Relaxed structures from a DFT study of Rh(C2H5)F2 adsorbed on Al/Rh-terminated RhAl(110)

They can include metastable forms and reference structures, such as a clean host or a free molecule. Learned potentials proposed many of the starting structures, and made any amorphous part.

A slab (Al32C2F2H5Rh33), relaxed in rev-vdW-DF2 with the first 32 atoms held:
74
Lattice="10.3569 0 0 -3.4523 9.7646 0 0 0 25" pbc="T T F"
Rh 0.863 1.221 6
Al 3.452 1.221 6
Rh 6.042 1.221 6
Al 8.631 1.221 6
Al 0 3.662 6
Rh 2.589 3.662 6
Al 5.178 3.662 6
Rh 7.768 3.662 6
Rh -0.863 6.103 6
Al 1.726 6.103 6
Rh 4.315 6.103 6
Al 6.905 6.103 6
Al -1.726 8.544 6
Rh 0.863 8.544 6
Al 3.452 8.544 6
Rh 6.042 8.544 6
Al 0 0 8.114
Rh 2.589 0 8.114
Al 5.178 0 8.114
Rh 7.768 0 8.114
Rh -0.863 2.441 8.114
Al 1.726 2.441 8.114
Rh 4.315 2.441 8.114
Al 6.905 2.441 8.114
Al -1.726 4.882 8.114
Rh 0.863 4.882 8.114
Al 3.452 4.882 8.114
Rh 6.042 4.882 8.114
Rh -2.589 7.324 8.114
Al 0 7.324 8.114
Rh 2.589 7.324 8.114
Al 5.179 7.324 8.114
Rh 0.852 1.224 10.203
Al 3.452 1.221 10.222
Rh 6.052 1.218 10.202
Al 0.006 3.67 10.234
Rh 2.586 3.667 10.181
Al 5.185 3.657 10.239
Rh 7.775 3.652 10.203
Rh -0.856 6.101 10.181
Al 1.726 6.103 10.242
Rh 4.309 6.104 10.18
Al 6.905 6.103 10.222
Al -1.732 8.549 10.24
Rh 0.867 8.538 10.18
Al 3.446 8.536 10.232
Rh 6.036 8.553 10.202
Al 8.631 1.221 10.257
Rh 2.61 0.002 12.221
Rh 4.294 2.439 12.222
Rh 0.867 4.887 12.248
Rh 6.036 4.903 12.221
Rh 2.586 7.32 12.248
Rh 7.773 7.303 12.222
Rh -0.86 2.445 12.284
Rh 4.311 9.76 12.276
Al 5.181 0.004 12.404
Al 1.721 2.436 12.406
Al 3.452 4.884 12.423
Al 8.628 4.876 12.406
Al 0.001 7.324 12.423
Al 5.181 7.328 12.404
Al 6.844 2.485 12.661
Al -3.392 9.722 12.663
Rh 8.635 1.229 14.446
F 10.322 0.033 14.466
F 6.948 2.425 14.464
H 6.627 0.377 16.52
C 8.63 1.228 16.472
H 4.489 8.926 16.506
H 9.666 1.017 16.775
H 8.322 2.245 16.76
C 7.645 0.156 16.874
H 7.596 0.085 17.977

A slab (Al32C2F2H5Rh33), relaxed in rev-vdW-DF2 with the first 32 atoms held:
74
Lattice="10.3569 0 0 -3.4523 9.7646 0 0 0 25" pbc="T T F"
Rh 0.863 1.221 6
Al 3.452 1.221 6
Rh 6.042 1.221 6
Al 8.631 1.221 6
Al 0 3.662 6
Rh 2.589 3.662 6
Al 5.178 3.662 6
Rh 7.768 3.662 6
Rh -0.863 6.103 6
Al 1.726 6.103 6
Rh 4.315 6.103 6
Al 6.905 6.103 6
Al -1.726 8.544 6
Rh 0.863 8.544 6
Al 3.452 8.544 6
Rh 6.042 8.544 6
Al 0 0 8.114
Rh 2.589 0 8.114
Al 5.178 0 8.114
Rh 7.768 0 8.114
Rh -0.863 2.441 8.114
Al 1.726 2.441 8.114
Rh 4.315 2.441 8.114
Al 6.905 2.441 8.114
Al -1.726 4.882 8.114
Rh 0.863 4.882 8.114
Al 3.452 4.882 8.114
Rh 6.042 4.882 8.114
Rh -2.589 7.324 8.114
Al 0 7.324 8.114
Rh 2.589 7.324 8.114
Al 5.179 7.324 8.114
Rh 0.873 1.218 10.203
Rh 6.03 1.224 10.203
Al 8.63 1.221 10.222
Al 0.006 3.658 10.239
Rh 2.596 3.652 10.203
Al 5.185 3.67 10.234
Rh 7.764 3.668 10.181
Rh -0.87 6.104 10.18
Al 1.726 6.103 10.222
Rh 4.322 6.101 10.181
Al 6.905 6.103 10.242
Al -1.732 8.536 10.232
Al 3.446 8.549 10.24
Rh 6.045 8.538 10.18
Rh 0.858 8.553 10.202
Al 3.453 1.221 10.257
Rh 7.788 0.002 12.221
Rh 9.473 2.439 12.222
Rh 0.858 4.903 12.221
Rh 6.045 4.887 12.248
Rh 2.594 7.303 12.223
Rh 7.765 7.32 12.248
Rh 4.319 2.445 12.284
Rh -0.867 9.759 12.276
Al 0.003 0.004 12.404
Al 6.899 2.436 12.406
Al -1.726 4.884 12.422
Al 3.449 4.876 12.406
Al 0.003 7.328 12.404
Al 5.18 7.324 12.423
Al 1.665 2.485 12.661
Al 1.787 9.722 12.664
Rh 3.458 1.232 14.446
F 5.145 0.036 14.467
F 1.768 2.426 14.464
H 1.496 0.284 16.519
C 3.454 1.237 16.472
H -0.58 8.903 16.513
H 4.5 1.077 16.773
H 3.096 2.237 16.761
C 2.524 0.117 16.875
H 2.474 0.049 17.979

A slab (Al32C2F2H5Rh33), relaxed in rev-vdW-DF2 with the first 32 atoms held:
74
Lattice="10.3569 0 0 -3.4523 9.7646 0 0 0 25" pbc="T T F"
Rh 0.863 1.221 6
Al 3.452 1.221 6
Rh 6.042 1.221 6
Al 8.631 1.221 6
Al 0 3.662 6
Rh 2.589 3.662 6
Al 5.178 3.662 6
Rh 7.768 3.662 6
Rh -0.863 6.103 6
Al 1.726 6.103 6
Rh 4.315 6.103 6
Al 6.905 6.103 6
Al -1.726 8.544 6
Rh 0.863 8.544 6
Al 3.452 8.544 6
Rh 6.042 8.544 6
Al 0 0 8.114
Rh 2.589 0 8.114
Al 5.178 0 8.114
Rh 7.768 0 8.114
Rh -0.863 2.441 8.114
Al 1.726 2.441 8.114
Rh 4.315 2.441 8.114
Al 6.905 2.441 8.114
Al -1.726 4.882 8.114
Rh 0.863 4.882 8.114
Al 3.452 4.882 8.114
Rh 6.042 4.882 8.114
Rh -2.589 7.324 8.114
Al 0 7.324 8.114
Rh 2.589 7.324 8.114
Al 5.179 7.324 8.114
Rh 0.852 1.224 10.202
Al 3.452 1.221 10.222
Rh 6.051 1.218 10.203
Al 0.006 3.671 10.234
Rh 2.586 3.668 10.181
Al 5.184 3.658 10.239
Rh 7.774 3.652 10.203
Rh -0.857 6.102 10.181
Al 1.726 6.103 10.242
Rh 4.309 6.104 10.18
Al 6.905 6.103 10.222
Al -1.733 8.549 10.24
Rh 0.867 8.538 10.18
Al 3.446 8.536 10.232
Rh 6.036 8.553 10.202
Al 8.631 1.221 10.257
Rh 2.609 0.002 12.222
Rh 4.294 2.439 12.222
Rh 0.866 4.887 12.248
Rh 6.036 4.903 12.221
Rh 2.586 7.32 12.248
Rh 7.773 7.303 12.223
Rh -0.86 2.445 12.284
Rh 4.311 9.76 12.275
Al 5.181 0.004 12.404
Al 1.721 2.436 12.406
Al 3.452 4.884 12.423
Al 8.628 4.876 12.406
Al 0.001 7.324 12.423
Al 5.181 7.328 12.404
Al 6.843 2.485 12.66
Al -3.392 9.722 12.665
Rh 8.635 1.232 14.446
F 10.322 0.036 14.467
F 6.946 2.426 14.463
H 6.654 0.32 16.512
C 8.629 1.235 16.472
H 4.555 8.913 16.511
H 9.671 1.054 16.775
H 8.29 2.242 16.761
C 7.676 0.133 16.872
H 7.623 0.065 17.976

A slab (Al32C2F2H5Rh33), relaxed in rev-vdW-DF2 with the first 32 atoms held:
74
Lattice="10.3569 0 0 -3.4523 9.7646 0 0 0 25" pbc="T T F"
Rh 0.863 1.221 6
Al 3.452 1.221 6
Rh 6.042 1.221 6
Al 8.631 1.221 6
Al 0 3.662 6
Rh 2.589 3.662 6
Al 5.178 3.662 6
Rh 7.768 3.662 6
Rh -0.863 6.103 6
Al 1.726 6.103 6
Rh 4.315 6.103 6
Al 6.905 6.103 6
Al -1.726 8.544 6
Rh 0.863 8.544 6
Al 3.452 8.544 6
Rh 6.042 8.544 6
Al 0 0 8.114
Rh 2.589 0 8.114
Al 5.178 0 8.114
Rh 7.768 0 8.114
Rh -0.863 2.441 8.114
Al 1.726 2.441 8.114
Rh 4.315 2.441 8.114
Al 6.905 2.441 8.114
Al -1.726 4.882 8.114
Rh 0.863 4.882 8.114
Al 3.452 4.882 8.114
Rh 6.042 4.882 8.114
Rh -2.589 7.324 8.114
Al 0 7.324 8.114
Rh 2.589 7.324 8.114
Al 5.179 7.324 8.114
Rh 0.856 1.23 10.203
Al 3.446 1.225 10.239
Rh 6.045 1.215 10.181
Al 8.625 1.212 10.234
Rh 2.579 3.664 10.203
Al 5.179 3.662 10.222
Rh 7.779 3.658 10.203
Rh -0.858 6.094 10.202
Al 1.732 6.112 10.232
Rh 4.312 6.109 10.18
Al 6.911 6.098 10.239
Al -1.726 8.544 10.222
Rh 0.87 8.543 10.18
Al 3.452 8.544 10.242
Rh 6.035 8.546 10.181
Al 0 3.661 10.257
Rh 4.337 2.443 12.222
Rh 6.021 4.881 12.221
Rh -2.595 7.344 12.222
Rh 2.592 7.328 12.248
Rh -0.858 9.744 12.221
Rh 4.312 9.76 12.248
Rh 9.491 2.436 12.284
Rh 0.867 4.888 12.275
Al 0.003 0.006 12.406
Al 6.91 2.446 12.406
Al 3.449 4.879 12.404
Al -0.002 7.319 12.404
Al 5.177 7.323 12.423
Al 1.726 9.763 12.422
Al 1.787 2.398 12.661
Al 8.57 4.925 12.663
Rh -0.006 3.653 14.445
F 1.683 2.458 14.464
F -1.693 4.848 14.466
C -0.001 3.654 16.47
H 1.985 4.546 16.519
H 0.647 5.734 16.496
H 0.329 2.644 16.762
H -1.041 3.845 16.773
C 0.962 4.748 16.869
H 1.007 4.825 17.972

A slab (Al32C2F2H5Rh33), relaxed in rev-vdW-DF2 with the first 32 atoms held:
74
Lattice="10.3569 0 0 -3.4523 9.7646 0 0 0 25" pbc="T T F"
Rh 0.863 1.221 6
Al 3.452 1.221 6
Rh 6.042 1.221 6
Al 8.631 1.221 6
Al 0 3.662 6
Rh 2.589 3.662 6
Al 5.178 3.662 6
Rh 7.768 3.662 6
Rh -0.863 6.103 6
Al 1.726 6.103 6
Rh 4.315 6.103 6
Al 6.905 6.103 6
Al -1.726 8.544 6
Rh 0.863 8.544 6
Al 3.452 8.544 6
Rh 6.042 8.544 6
Al 0 0 8.114
Rh 2.589 0 8.114
Al 5.178 0 8.114
Rh 7.768 0 8.114
Rh -0.863 2.441 8.114
Al 1.726 2.441 8.114
Rh 4.315 2.441 8.114
Al 6.905 2.441 8.114
Al -1.726 4.882 8.114
Rh 0.863 4.882 8.114
Al 3.452 4.882 8.114
Rh 6.042 4.882 8.114
Rh -2.589 7.324 8.114
Al 0 7.324 8.114
Rh 2.589 7.324 8.114
Al 5.179 7.324 8.114
Rh 0.873 1.218 10.202
Rh 6.03 1.224 10.203
Al 8.631 1.22 10.222
Al 0.006 3.657 10.239
Rh 2.596 3.652 10.203
Al 5.185 3.67 10.234
Rh 7.764 3.667 10.181
Rh -0.87 6.104 10.18
Al 1.726 6.103 10.222
Rh 4.322 6.101 10.181
Al 6.905 6.103 10.242
Al -1.732 8.535 10.232
Al 3.446 8.549 10.24
Rh 6.045 8.538 10.18
Rh 0.858 8.553 10.202
Al 3.453 1.221 10.257
Rh 7.788 0.002 12.221
Rh 9.473 2.439 12.222
Rh 0.858 4.903 12.221
Rh 6.045 4.887 12.248
Rh 2.595 7.303 12.222
Rh 7.765 7.319 12.248
Rh 4.319 2.445 12.284
Rh -0.867 9.76 12.276
Al 0.003 0.004 12.404
Al 6.9 2.436 12.406
Al -1.726 4.884 12.423
Al 3.45 4.876 12.406
Al 0.003 7.328 12.404
Al 5.18 7.324 12.423
Al 1.666 2.484 12.661
Al 1.787 9.722 12.663
Rh 3.457 1.228 14.446
F 5.144 0.031 14.466
F 1.77 2.425 14.464
H 1.434 0.41 16.524
C 3.452 1.225 16.472
H -0.727 8.936 16.504
H 4.485 0.996 16.775
H 3.161 2.247 16.76
C 2.449 0.17 16.875
H 2.402 0.098 17.978
